Relaxed structures from a DFT study of the reaction O-H* + Ru(EtCp)2 → O-Ru(EtCp)* + EtCpH (first ligand exchange) on hydroxylated monoclinic HfO2(-111), with 2.3 terminal OH and 2.3 bridging OH per nm²

They can include metastable forms and reference structures, such as a clean host or a free molecule. Learned potentials proposed many of the starting structures, and made any amorphous part.

A slab (C14H30Hf36O78Ru), relaxed in r2SCAN+rVV10 with the first 45 atoms held:
159
Lattice="11.8704 0 0 -4.9449 11.0328 0 0 0 30" pbc="T T F"
H 5.751 0.775 6.004
H 0.148 4.439 6
H 6.411 8.122 6.001
O 6.536 0.742 6.556
O 0.933 4.409 6.553
O 7.196 8.091 6.554
H 7.313 2.317 6.789
H 1.708 5.995 6.787
H -3.897 9.674 6.787
O 7.827 3.063 7.194
O 2.221 6.74 7.193
O -3.384 10.418 7.194
O 10.59 0.437 7.717
O 4.985 4.115 7.717
O -0.62 7.793 7.717
O 4.18 0.523 7.891
O -1.425 4.201 7.891
O 4.84 7.878 7.891
O 1.743 1.992 8.309
Hf 9.5 2.307 8.263
O 8.008 5.67 8.308
Hf 3.895 5.984 8.263
O 2.403 9.348 8.307
Hf -1.71 9.662 8.263
Hf 6.26 0.164 8.485
O 8.253 0.694 8.528
Hf 3.756 2.563 8.468
Hf 0.655 3.841 8.484
O 2.648 4.372 8.528
Hf -1.849 6.241 8.467
Hf 6.92 7.519 8.484
O -2.957 8.05 8.527
Hf 4.416 9.918 8.467
Hf 0.508 0.409 8.787
Hf 6.774 4.087 8.787
Hf 1.168 7.764 8.787
O 5.817 2.115 9.188
O 0.213 5.793 9.187
O 6.478 9.47 9.187
O -0.555 2.245 9.378
O 5.71 5.923 9.378
O 0.105 9.6 9.378
O 8.502 3.201 9.729
O 2.897 6.879 9.728
O -2.708 10.556 9.728
O 3.697 2.76 10.429
O -1.906 6.452 10.441
O 4.362 10.119 10.433
O 6.608 0.143 10.789
O 1.005 3.827 10.783
O 7.284 7.51 10.801
O 0.207 0.294 10.941
O 6.474 3.98 10.937
O 0.861 7.659 10.945
Hf 5.494 1.972 11.289
Hf -0.117 5.659 11.3
Hf 6.154 9.333 11.294
Hf -0.268 2.277 11.542
Hf 5.999 5.958 11.54
O 4.223 0.411 11.613
O -1.381 4.087 11.613
O 4.886 7.771 11.608
Hf 0.382 9.635 11.594
O 9.626 1.675 11.669
O 4.023 5.366 11.671
Hf 2.902 7.181 11.747
O -1.593 9.031 11.694
Hf 8.513 3.485 11.752
Hf -2.689 10.854 11.751
Hf 8.355 0.118 11.978
Hf 2.757 3.805 11.965
Hf -2.839 7.461 12.011
O 1.771 1.793 12.346
O 8.044 5.465 12.36
O 2.423 9.159 12.353
O 7.227 1.943 12.499
O 1.631 5.638 12.492
O -3.973 9.313 12.537
O 4.559 3.011 12.826
O 5.209 10.352 12.841
O -1.06 6.657 12.876
O -0.281 2.532 13.572
O 6.001 6.229 13.568
O 0.345 9.874 13.631
O 8.802 3.482 13.906
O 3.212 7.203 13.905
O -2.378 10.895 13.935
O 2.425 3.682 14.042
O -3.171 7.334 14.126
O 3.092 11.022 14.075
Hf 1.479 1.694 14.495
Hf 7.744 5.336 14.493
Hf 2.107 9.039 14.496
O 5.589 1.401 14.799
Hf 7.58 1.915 14.814
Hf 4.503 3.239 14.779
O 0.006 5.042 14.77
Hf 1.999 5.599 14.792
O 6.271 8.762 14.778
Hf -3.604 9.33 14.756
Hf 5.141 10.568 14.798
Hf -1.097 6.824 14.86
O 0.236 0.105 14.987
Hf -1.263 3.434 15.048
O 6.517 3.774 14.993
Hf 5.005 7.156 15.017
O 0.914 7.426 14.984
Hf -0.634 10.856 15.194
O 9.666 1.553 15.431
O 4.079 5.263 15.39
O -1.552 8.879 15.438
O 3.258 1.76 15.52
O -2.351 5.259 15.539
O 3.93 9.017 15.563
O 0.436 2.698 16.103
O 6.685 6.368 16.103
O 1.175 10.053 16.08
H 0.951 3.466 16.482
H 7.224 7.053 16.538
H 1.69 10.78 16.508
O 1.769 4.941 16.702
O 7.325 1.359 16.762
O -3.851 8.856 16.783
H -2.353 7.144 16.941
H 2.57 4.892 17.229
H 7.299 9.303 17.236
H 8.129 1.354 17.29
H 0.399 7.361 17.293
H 4.87 0.949 17.378
Ru -1.945 9.613 17.475
H -0.048 0.165 17.717
H 2.219 1.456 17.686
C -1.806 7.432 17.839
C 4.157 0.349 17.941
C -0.389 7.095 17.985
C 2.776 0.667 18.164
C -0.14 0.415 18.78
H 0.015 1.494 18.836
C -0.412 10.299 18.802
H 0.566 9.852 18.88
C -2.444 6.915 19.047
H 10.71 0.206 19.104
C -2.667 10.776 19.141
C -0.208 6.529 19.217
H 8.357 6.909 19.22
C -1.58 9.943 19.548
H 0.744 6.242 19.647
C -4.076 10.693 19.643
H 7.52 9.637 19.733
C -1.487 6.4 19.879
H -1.655 9.107 20.228
H 0.836 0.06 20.663
H -1.135 4.895 21.342
C -1.682 5.841 21.252
H 9.131 5.608 21.404
H -0.155 7.058 22.211
H -1.785 7.717 22.342
C -1.204 6.792 22.354
H -1.308 6.341 23.343

A slab (C14H30Hf36O78Ru), relaxed in r2SCAN+rVV10 with the first 45 atoms held:
159
Lattice="11.8704 0 0 -4.9449 11.0328 0 0 0 30" pbc="T T F"
H 5.751 0.775 6.004
H 0.148 4.439 6
H 6.411 8.122 6.001
O 6.536 0.742 6.556
O 0.933 4.409 6.553
O 7.196 8.091 6.554
H 7.313 2.317 6.789
H 1.708 5.995 6.787
H -3.897 9.674 6.787
O 7.827 3.063 7.194
O 2.221 6.74 7.193
O -3.384 10.418 7.194
O 10.59 0.437 7.717
O 4.985 4.115 7.717
O -0.62 7.793 7.717
O 4.18 0.523 7.891
O -1.425 4.201 7.891
O 4.84 7.878 7.891
O 1.743 1.992 8.309
Hf 9.5 2.307 8.263
O 8.008 5.67 8.308
Hf 3.895 5.984 8.263
O 2.403 9.348 8.307
Hf -1.71 9.662 8.263
Hf 6.26 0.164 8.485
O 8.253 0.694 8.528
Hf 3.756 2.563 8.468
Hf 0.655 3.841 8.484
O 2.648 4.372 8.528
Hf -1.849 6.241 8.467
Hf 6.92 7.519 8.484
O -2.957 8.05 8.527
Hf 4.416 9.918 8.467
Hf 0.508 0.409 8.787
Hf 6.774 4.087 8.787
Hf 1.168 7.764 8.787
O 5.817 2.115 9.188
O 0.213 5.793 9.187
O 6.478 9.47 9.187
O -0.555 2.245 9.378
O 5.71 5.923 9.378
O 0.105 9.6 9.378
O 8.502 3.201 9.729
O 2.897 6.879 9.728
O -2.708 10.556 9.728
O 3.698 2.762 10.429
O -1.905 6.458 10.444
O 4.363 10.118 10.431
O 6.607 0.145 10.785
O 1.005 3.829 10.785
O 7.289 7.509 10.806
O 0.208 0.294 10.941
O 6.475 3.982 10.938
O 0.859 7.658 10.947
Hf 5.494 1.973 11.288
Hf -0.122 5.663 11.311
Hf 6.157 9.33 11.291
Hf -0.267 2.279 11.542
Hf 6.002 5.96 11.541
O 4.222 0.412 11.608
O -1.383 4.086 11.606
O 4.887 7.771 11.604
Hf 0.382 9.636 11.591
O 9.627 1.676 11.67
O 4.025 5.365 11.671
Hf 2.903 7.179 11.744
O -1.591 9.031 11.701
Hf -2.688 10.856 11.748
Hf 8.513 3.486 11.751
Hf 8.355 0.12 11.97
Hf 2.757 3.804 11.964
Hf -2.829 7.454 12.025
O 1.772 1.794 12.344
O 2.423 9.161 12.345
O 8.047 5.465 12.367
O 7.226 1.944 12.497
O 1.633 5.635 12.493
O -3.969 9.313 12.537
O 4.558 3.008 12.828
O 5.206 10.351 12.832
O -1.07 6.641 12.897
O -0.276 2.547 13.571
O 6.006 6.231 13.57
O 0.347 9.888 13.626
O 8.801 3.478 13.903
O 3.222 7.205 13.897
O -2.377 10.903 13.937
O 2.426 3.678 14.044
O 3.094 11.025 14.067
O -3.17 7.336 14.153
Hf 1.481 1.702 14.496
Hf 7.744 5.332 14.494
Hf 2.111 9.039 14.481
Hf -3.609 9.341 14.74
O 5.592 1.402 14.798
Hf 7.582 1.916 14.809
Hf 4.503 3.239 14.781
O 0.007 5.044 14.794
Hf 1.999 5.602 14.78
O 6.27 8.764 14.76
Hf 5.139 10.57 14.785
Hf -1.106 6.815 14.916
O 0.918 7.432 14.932
O 0.228 0.118 14.96
O 6.517 3.774 14.997
Hf 5.004 7.162 15.012
Hf -1.264 3.434 15.053
Hf -0.628 10.861 15.19
O 9.665 1.552 15.43
O 4.084 5.263 15.379
O 3.26 1.756 15.537
O 9.509 5.236 15.544
O -1.568 8.909 15.456
O 3.931 9.02 15.557
O 0.436 2.694 16.111
O 6.671 6.368 16.111
O 1.178 10.042 16.073
H 0.953 3.457 16.489
H 1.698 10.766 16.5
H 7.184 7.042 16.586
O 1.805 4.954 16.702
O 7.326 1.35 16.757
O -3.902 9.064 16.794
H -2.636 7.308 16.856
H 0.192 7.48 17.014
H 2.644 4.888 17.166
H 7.3 9.637 17.178
H 8.13 1.345 17.283
H 4.956 0.888 17.401
Ru -1.941 9.62 17.514
C -0.568 7.008 17.627
C -1.978 7.402 17.717
H 2.336 1.455 17.836
C 4.251 0.292 17.977
C 2.894 0.639 18.269
C -0.277 6.23 18.725
H 0.644 9.713 18.802
C -0.32 10.196 18.784
C -2.492 6.699 18.876
H 0.708 5.869 18.987
H 0.36 0.216 19.098
H 8.332 6.646 19.147
C -2.539 10.743 19.249
H 7.33 8.747 19.433
C -1.47 6.018 19.494
C -1.467 9.855 19.573
C -3.916 10.784 19.832
H -1.533 8.997 20.227
C 7.402 9.435 20.275
H -1.07 4.241 20.595
H 1.044 0.44 20.685
H 6.412 9.551 20.718
C -1.547 5.215 20.752
H 9.276 5.016 20.994
H -3.823 8.966 21.02
H 0.178 6.12 21.718
C -0.871 5.912 21.937
H -1.36 6.865 22.152
H -0.914 5.298 22.838

A slab (C14H30Hf36O78Ru), relaxed in r2SCAN+rVV10 with the first 45 atoms held:
159
Lattice="11.8704 0 0 -4.9449 11.0328 0 0 0 30" pbc="T T F"
H 5.751 0.775 6.004
H 0.148 4.439 6
H 6.411 8.122 6.001
O 6.536 0.742 6.556
O 0.933 4.409 6.553
O 7.196 8.091 6.554
H 7.313 2.317 6.789
H 1.708 5.995 6.787
H -3.897 9.674 6.787
O 7.827 3.063 7.194
O 2.221 6.74 7.193
O -3.384 10.418 7.194
O 10.59 0.437 7.717
O 4.985 4.115 7.717
O -0.62 7.793 7.717
O 4.18 0.523 7.891
O -1.425 4.201 7.891
O 4.84 7.878 7.891
O 1.743 1.992 8.309
Hf 9.5 2.307 8.263
O 8.008 5.67 8.308
Hf 3.895 5.984 8.263
O 2.403 9.348 8.307
Hf -1.71 9.662 8.263
Hf 6.26 0.164 8.485
O 8.253 0.694 8.528
Hf 3.756 2.563 8.468
Hf 0.655 3.841 8.484
O 2.648 4.372 8.528
Hf -1.849 6.241 8.467
Hf 6.92 7.519 8.484
O -2.957 8.05 8.527
Hf 4.416 9.918 8.467
Hf 0.508 0.409 8.787
Hf 6.774 4.087 8.787
Hf 1.168 7.764 8.787
O 5.817 2.115 9.188
O 0.213 5.793 9.187
O 6.478 9.47 9.187
O -0.555 2.245 9.378
O 5.71 5.923 9.378
O 0.105 9.6 9.378
O 8.502 3.201 9.729
O 2.897 6.879 9.728
O -2.708 10.556 9.728
O 3.697 2.761 10.429
O -1.905 6.454 10.442
O 4.362 10.118 10.432
O 6.608 0.143 10.788
O 1.005 3.828 10.784
O 7.285 7.51 10.802
O 0.207 0.294 10.94
O 6.474 3.98 10.937
O 0.86 7.659 10.946
Hf 5.493 1.972 11.289
Hf -0.118 5.659 11.302
Hf 6.154 9.332 11.293
Hf -0.268 2.277 11.542
Hf 5.999 5.958 11.54
O 4.223 0.411 11.612
O -1.382 4.087 11.612
O 4.886 7.771 11.608
Hf 0.382 9.635 11.594
O 9.626 1.675 11.669
O 4.023 5.365 11.671
Hf 2.902 7.18 11.747
O -1.593 9.03 11.696
Hf -2.688 10.855 11.75
Hf 8.513 3.485 11.752
Hf 8.355 0.119 11.976
Hf 2.757 3.805 11.966
Hf -2.837 7.459 12.014
O 1.771 1.794 12.346
O 8.045 5.464 12.362
O 2.424 9.159 12.351
O 7.227 1.943 12.499
O 1.631 5.637 12.493
O -3.971 9.313 12.537
O 4.558 3.009 12.827
O 5.209 10.353 12.838
O -1.062 6.653 12.882
O -0.28 2.534 13.573
O 6.001 6.227 13.568
O 0.346 9.877 13.629
O 8.801 3.48 13.905
O 3.213 7.203 13.904
O -2.378 10.899 13.934
O 2.425 3.681 14.044
O -3.172 7.333 14.132
O 3.093 11.023 14.073
Hf 1.48 1.696 14.496
Hf 7.743 5.335 14.493
Hf 2.107 9.039 14.493
Hf -3.605 9.334 14.749
O 5.59 1.402 14.8
Hf 7.58 1.915 14.812
Hf 4.503 3.239 14.78
O 0.007 5.042 14.778
Hf 2 5.599 14.79
O 6.269 8.762 14.767
Hf 5.141 10.568 14.794
Hf -1.099 6.82 14.872
O 0.234 0.108 14.985
Hf -1.263 3.433 15.05
O 6.517 3.774 14.995
Hf 5.005 7.157 15.015
O 0.915 7.427 14.976
Hf -0.633 10.857 15.194
O 9.666 1.552 15.432
O 4.08 5.263 15.389
O -1.555 8.885 15.432
O 3.258 1.76 15.527
O -2.354 5.251 15.538
O 3.931 9.018 15.561
O 0.435 2.697 16.107
O 6.682 6.37 16.104
O 1.178 10.052 16.077
H 0.951 3.464 16.485
H 7.213 7.055 16.547
H 1.694 10.779 16.505
O 1.779 4.948 16.707
O 7.327 1.357 16.761
O -3.869 8.907 16.782
H -2.444 7.187 16.895
H 2.594 4.89 17.212
H 0.332 7.285 17.216
H 7.295 9.386 17.224
H 8.133 1.348 17.285
H 4.9 0.927 17.391
Ru -1.942 9.608 17.472
H 2.262 1.451 17.734
H -0.03 0.229 17.794
C -1.868 7.426 17.789
C -0.469 7.003 17.887
C 4.188 0.323 17.952
C 2.815 0.651 18.198
H 0.593 9.796 18.85
C -0.381 10.252 18.791
C -0.089 0.452 18.865
H 0.103 1.523 18.947
C -2.512 6.887 18.983
C -0.302 6.359 19.083
H 10.762 0.267 19.207
H 8.294 6.937 19.169
C -2.627 10.749 19.166
H 0.64 6 19.48
C -1.545 9.897 19.545
H 7.543 9.623 19.741
C -4.031 10.676 19.685
C -1.572 6.273 19.768
H -1.622 9.051 20.213
H 0.904 0.006 20.719
H 8.004 5.118 20.898
H -1.409 4.582 21.04
C -1.767 5.618 21.098
C 8.666 5.632 21.597
H 8.3 6.655 21.707
H -1.117 6.101 21.839
H 8.58 5.139 22.567

A slab (C14H30Hf36O78Ru), relaxed in r2SCAN+rVV10 with the first 45 atoms held:
159
Lattice="11.8704 0 0 -4.9449 11.0328 0 0 0 30" pbc="T T F"
H 5.751 0.775 6.004
H 0.148 4.439 6
H 6.411 8.122 6.001
O 6.536 0.742 6.556
O 0.933 4.409 6.553
O 7.196 8.091 6.554
H 7.313 2.317 6.789
H 1.708 5.995 6.787
H -3.897 9.674 6.787
O 7.827 3.063 7.194
O 2.221 6.74 7.193
O -3.384 10.418 7.194
O 10.59 0.437 7.717
O 4.985 4.115 7.717
O -0.62 7.793 7.717
O 4.18 0.523 7.891
O -1.425 4.201 7.891
O 4.84 7.878 7.891
O 1.743 1.992 8.309
Hf 9.5 2.307 8.263
O 8.008 5.67 8.308
Hf 3.895 5.984 8.263
O 2.403 9.348 8.307
Hf -1.71 9.662 8.263
Hf 6.26 0.164 8.485
O 8.253 0.694 8.528
Hf 3.756 2.563 8.468
Hf 0.655 3.841 8.484
O 2.648 4.372 8.528
Hf -1.849 6.241 8.467
Hf 6.92 7.519 8.484
O -2.957 8.05 8.527
Hf 4.416 9.918 8.467
Hf 0.508 0.409 8.787
Hf 6.774 4.087 8.787
Hf 1.168 7.764 8.787
O 5.817 2.116 9.188
O 0.213 5.793 9.187
O 6.478 9.47 9.187
O -0.556 2.245 9.378
O 5.71 5.923 9.378
O 0.104 9.6 9.378
O 8.502 3.201 9.728
O 2.897 6.879 9.728
O -2.708 10.556 9.728
O 3.7 2.765 10.434
O -1.907 6.444 10.433
O 4.361 10.126 10.44
O 6.617 0.147 10.792
O 1.007 3.826 10.784
O 7.271 7.508 10.788
O 0.204 0.298 10.941
O 6.471 3.976 10.939
O 0.865 7.655 10.938
Hf 5.494 1.975 11.297
Hf -0.115 5.654 11.294
Hf 6.145 9.337 11.306
Hf -0.269 2.277 11.546
Hf 5.997 5.956 11.544
Hf 0.393 9.633 11.548
O 4.225 0.413 11.614
O -1.382 4.091 11.613
O 4.883 7.769 11.62
O 9.627 1.68 11.685
O 4.02 5.36 11.674
O -1.586 9.036 11.675
Hf -2.697 10.849 11.75
Hf 8.511 3.495 11.752
Hf 2.904 7.173 11.752
Hf 8.367 0.114 12.002
Hf 2.756 3.798 11.979
Hf -2.851 7.472 11.982
O 1.774 1.794 12.348
O 8.032 5.474 12.351
O 2.427 9.147 12.36
O 7.24 1.95 12.51
O 1.627 5.627 12.501
O -3.975 9.306 12.512
O 4.553 3.01 12.842
O -1.056 6.683 12.846
O 5.207 10.351 12.875
O -0.269 2.553 13.572
O 5.985 6.215 13.576
O 0.374 9.889 13.579
O 8.8 3.543 13.921
O 3.191 7.189 13.916
O -2.4 10.881 13.918
O 2.428 3.663 14.075
O -3.183 7.334 14.078
O 3.076 11.004 14.099
Hf 1.476 1.684 14.494
Hf 7.733 5.361 14.511
Hf 2.123 9.032 14.514
O 5.59 1.392 14.736
O -0.012 5.072 14.743
Hf 7.59 1.927 14.804
Hf 4.495 3.212 14.805
Hf 1.982 5.603 14.799
Hf -1.114 6.891 14.809
O 6.258 8.747 14.782
Hf -3.618 9.28 14.792
Hf 5.144 10.562 14.858
O 0.253 0.096 14.995
Hf -1.264 3.473 15.034
O 6.506 3.772 15.007
Hf 5 7.139 15.037
O 0.899 7.446 15.013
Hf -0.599 10.824 15.044
O 9.664 1.579 15.348
O 4.053 5.245 15.415
O -1.548 8.922 15.402
O 3.261 1.675 15.568
O -2.345 5.35 15.578
O 3.907 8.99 15.564
O 0.436 2.719 16.086
O 6.676 6.38 16.104
O 1.075 10.068 16.103
H 0.951 3.476 16.48
H 7.208 7.125 16.493
H 1.593 10.826 16.492
O 7.305 1.323 16.719
O 1.7 4.995 16.733
O -3.868 8.64 16.72
H -0.199 0.886 17.248
H -3.057 8.604 17.234
H 8.067 1.207 17.298
H 2.505 4.949 17.255
H 9.427 3.193 17.691
H 6.068 9.327 17.659
C 10.86 0.519 17.853
H -2.993 10.862 17.9
H 3.613 0.458 18.012
C 5.533 10.182 18.049
H -0.865 3.198 18.475
C 9.972 1.355 18.607
C 9.975 2.852 18.589
C -2.147 11.024 18.572
H -1.795 10.051 18.922
C 4.41 10.167 18.936
C 9.042 0.486 19.279
H 3.884 9.29 19.279
H 2.11 1.877 19.35
C 2.391 0.891 19.733
C 9.327 3.498 19.806
H 9.404 4.584 19.755
Ru 11.072 0.037 19.942
H 8.239 0.8 19.928
H 8.267 3.244 19.869
H -3.573 9.168 20.326
H 3.26 1.051 20.384
C 1.265 0.363 20.568
H 9.813 3.154 20.721
C -4.035 10.025 20.792
C 0.388 1.158 21.376
H 0.406 2.237 21.436
C 6.753 9.98 21.724
C 11.374 0.289 22.086
H 6.268 9.088 22.089
H 10.604 0.592 22.778

A slab (C7H20Hf36O78Ru), relaxed in r2SCAN+rVV10 with the first 45 atoms held:
142
Lattice="11.8704 0 0 -4.9449 11.0328 0 0 0 30" pbc="T T F"
H 5.751 0.775 6.004
H 0.148 4.439 6
H 6.411 8.122 6.001
O 6.536 0.742 6.556
O 0.933 4.409 6.553
O 7.196 8.091 6.554
H 7.313 2.317 6.789
H 1.708 5.995 6.787
H -3.897 9.674 6.787
O 7.827 3.063 7.194
O 2.221 6.74 7.193
O -3.384 10.418 7.194
O 10.59 0.437 7.717
O 4.985 4.115 7.717
O -0.62 7.793 7.717
O 4.18 0.523 7.891
O -1.425 4.201 7.891
O 4.84 7.878 7.891
O 1.743 1.992 8.309
Hf 9.5 2.307 8.263
O 8.008 5.67 8.308
Hf 3.895 5.984 8.263
O 2.403 9.348 8.307
Hf -1.71 9.662 8.263
Hf 6.26 0.164 8.485
O 8.253 0.694 8.528
Hf 3.756 2.563 8.468
Hf 0.655 3.841 8.484
O 2.648 4.372 8.528
Hf -1.849 6.241 8.467
Hf 6.92 7.519 8.484
O -2.957 8.05 8.527
Hf 4.416 9.918 8.467
Hf 0.508 0.409 8.787
Hf 6.774 4.087 8.787
Hf 1.168 7.764 8.787
O 5.817 2.115 9.188
O 0.213 5.793 9.187
O 6.478 9.47 9.187
O -0.555 2.245 9.378
O 5.71 5.923 9.378
O 0.105 9.6 9.378
O 8.502 3.201 9.729
O 2.897 6.879 9.728
O -2.708 10.556 9.728
O 3.701 2.773 10.432
O -1.906 6.446 10.432
O 4.37 10.136 10.44
O 6.618 0.148 10.793
O 1.008 3.822 10.779
O 7.277 7.519 10.786
O 0.205 0.293 10.945
O 6.469 3.981 10.94
O 0.863 7.656 10.938
Hf 5.495 1.98 11.293
Hf -0.113 5.65 11.289
Hf 6.148 9.331 11.296
Hf -0.27 2.277 11.548
Hf 0.387 9.633 11.539
O 4.218 0.415 11.594
O -1.38 4.089 11.612
Hf 6.003 5.961 11.552
O 4.878 7.769 11.584
O 9.632 1.675 11.703
O 4.027 5.357 11.693
O -1.597 9.039 11.685
Hf -2.7 10.853 11.748
Hf 8.507 3.513 11.769
Hf 2.91 7.169 11.754
Hf 8.364 0.119 11.994
Hf 2.755 3.796 11.979
Hf -2.854 7.46 11.986
O 1.77 1.796 12.353
O 8.033 5.487 12.354
O 2.43 9.148 12.35
O 7.234 1.961 12.5
O 1.626 5.62 12.493
O -3.992 9.304 12.549
O 4.544 2.995 12.843
O -1.054 6.679 12.838
O 5.216 10.295 12.896
O -0.275 2.546 13.577
O 5.996 6.3 13.568
O 0.38 9.917 13.563
O 8.812 3.517 13.93
O 3.176 7.177 13.918
O -2.381 10.894 13.913
O 8.028 0.014 14.075
O 2.431 3.664 14.08
O -3.159 7.365 14.088
Hf 1.472 1.697 14.508
Hf 2.12 9.032 14.484
Hf 7.691 5.432 14.59
O 5.603 1.4 14.744
O -0.006 5.066 14.723
Hf 7.597 1.946 14.793
Hf 4.498 3.206 14.804
Hf 1.972 5.604 14.792
Hf -1.105 6.879 14.798
Hf -3.555 9.309 14.774
Hf 5.148 10.591 14.851
O 0.262 0.108 14.957
Hf -1.268 3.477 15.033
O 6.495 3.777 14.982
O 0.895 7.45 15.011
Hf -0.58 10.841 15.038
Hf 4.979 7.084 15.105
O 6.299 8.798 15.12
O 9.67 1.571 15.442
O 4.046 5.229 15.436
O -1.519 8.931 15.384
O 3.88 9.044 15.485
O 3.268 1.667 15.58
O -2.321 5.348 15.582
O 6.742 6.417 16.033
O 0.421 2.719 16.1
O 1.085 10.075 16.099
H 0.931 3.471 16.499
H 1.606 10.825 16.489
O 7.308 1.365 16.735
O 1.694 5.041 16.738
O -3.656 8.901 16.814
H 2.503 4.957 17.249
H -2.851 8.613 17.249
H 8.111 1.359 17.263
Ru 6.327 8.111 17.273
H 3.498 7.35 17.756
H 4.181 9.945 17.996
C 4.42 7.726 18.181
C 4.768 9.111 18.352
H 8.47 6.166 18.508
H 5.521 5.876 18.781
C 5.452 6.954 18.806
C 5.988 9.185 19.08
H 6.512 10.091 19.348
C 6.436 7.835 19.36
C 8.294 6.135 19.586
H 7.629 5.293 19.783
H -3.456 8.259 19.966
H -2.631 5.933 20.09
C 7.689 7.447 20.078
H 7.479 7.379 21.152

A slab (C7H20Hf36O78Ru), relaxed in r2SCAN+rVV10 with the first 45 atoms held:
142
Lattice="11.8704 0 0 -4.9449 11.0328 0 0 0 30" pbc="T T F"
H 5.751 0.775 6.004
H 0.148 4.439 6
H 6.411 8.122 6.001
O 6.536 0.742 6.556
O 0.933 4.409 6.553
O 7.196 8.091 6.554
H 7.313 2.317 6.789
H 1.708 5.995 6.787
H -3.897 9.674 6.787
O 7.827 3.063 7.194
O 2.221 6.74 7.193
O -3.384 10.418 7.194
O 10.59 0.437 7.717
O 4.985 4.115 7.717
O -0.62 7.793 7.717
O 4.18 0.523 7.891
O -1.425 4.201 7.891
O 4.84 7.878 7.891
O 1.743 1.992 8.309
Hf 9.5 2.307 8.263
O 8.008 5.67 8.308
Hf 3.895 5.984 8.263
O 2.403 9.348 8.307
Hf -1.71 9.662 8.263
Hf 6.26 0.164 8.485
O 8.253 0.694 8.528
Hf 3.756 2.563 8.468
Hf 0.655 3.841 8.484
O 2.648 4.372 8.528
Hf -1.849 6.241 8.467
Hf 6.92 7.519 8.484
O -2.957 8.05 8.527
Hf 4.416 9.918 8.467
Hf 0.508 0.409 8.787
Hf 6.774 4.087 8.787
Hf 1.168 7.764 8.787
O 5.817 2.115 9.188
O 0.213 5.793 9.187
O 6.478 9.47 9.187
O -0.555 2.245 9.378
O 5.71 5.923 9.378
O 0.105 9.6 9.378
O 8.502 3.201 9.729
O 2.897 6.879 9.728
O -2.708 10.556 9.728
O 3.701 2.773 10.432
O -1.906 6.446 10.432
O 4.37 10.136 10.44
O 6.618 0.148 10.793
O 1.008 3.822 10.779
O 7.277 7.519 10.786
O 0.205 0.293 10.945
O 6.469 3.981 10.941
O 0.863 7.655 10.938
Hf 5.496 1.98 11.293
Hf -0.113 5.65 11.289
Hf 6.148 9.331 11.296
Hf -0.27 2.277 11.547
Hf 0.387 9.633 11.539
O 4.218 0.415 11.593
O -1.381 4.089 11.611
Hf 6.003 5.961 11.554
O 4.878 7.769 11.583
O 9.632 1.675 11.703
O 4.027 5.357 11.693
O -1.597 9.039 11.685
Hf -2.7 10.853 11.748
Hf 8.507 3.513 11.769
Hf 2.91 7.169 11.754
Hf 8.365 0.119 11.994
Hf 2.755 3.796 11.979
Hf -2.854 7.46 11.986
O 2.431 9.148 12.349
O 1.77 1.796 12.352
O 8.032 5.488 12.356
O 7.234 1.961 12.5
O 1.626 5.619 12.493
O -3.992 9.304 12.549
O 4.545 2.995 12.843
O -1.054 6.678 12.838
O 5.216 10.294 12.895
O -0.275 2.547 13.576
O 5.996 6.303 13.57
O 0.38 9.917 13.563
O 8.812 3.516 13.929
O 3.176 7.175 13.917
O -2.38 10.895 13.913
O 8.029 0.013 14.075
O 2.432 3.664 14.08
O -3.159 7.366 14.089
Hf 1.473 1.697 14.508
Hf 2.12 9.031 14.483
Hf 7.69 5.434 14.594
O 5.604 1.4 14.744
O -0.006 5.066 14.723
Hf 7.598 1.945 14.792
Hf 4.499 3.205 14.804
Hf 1.973 5.603 14.791
Hf -1.105 6.879 14.797
Hf -3.553 9.31 14.775
Hf 5.149 10.591 14.85
O 0.262 0.109 14.953
Hf -1.268 3.477 15.031
O 6.495 3.777 14.986
O 0.895 7.45 15.011
Hf -0.58 10.841 15.038
Hf 4.979 7.084 15.109
O 6.301 8.8 15.124
O 9.671 1.57 15.441
O 4.046 5.229 15.436
O -1.519 8.931 15.383
O 3.881 9.04 15.481
O 3.269 1.667 15.58
O -2.32 5.348 15.579
O 6.74 6.421 16.037
O 0.421 2.719 16.1
O 1.087 10.075 16.099
H 0.931 3.473 16.497
H 1.608 10.826 16.486
O 7.309 1.36 16.734
O 1.695 5.038 16.738
O -3.654 8.915 16.818
H 2.507 4.946 17.244
H 8.113 1.353 17.261
Ru 6.329 8.125 17.276
H -2.853 8.614 17.251
H 3.53 7.264 17.772
H 4.108 9.888 17.915
C 4.435 7.692 18.186
C 4.726 9.095 18.311
C 5.494 6.988 18.848
H 5.615 5.914 18.874
C 5.935 9.25 19.045
H 6.414 10.187 19.291
C 6.431 7.93 19.376
H 8.056 6.649 19.838
H -3.443 8.364 19.948
C 7.659 7.615 20.163
C 7.378 7.588 21.668
H 6.636 6.824 21.908
H 6.988 8.549 22.008
H 8.286 7.37 22.231
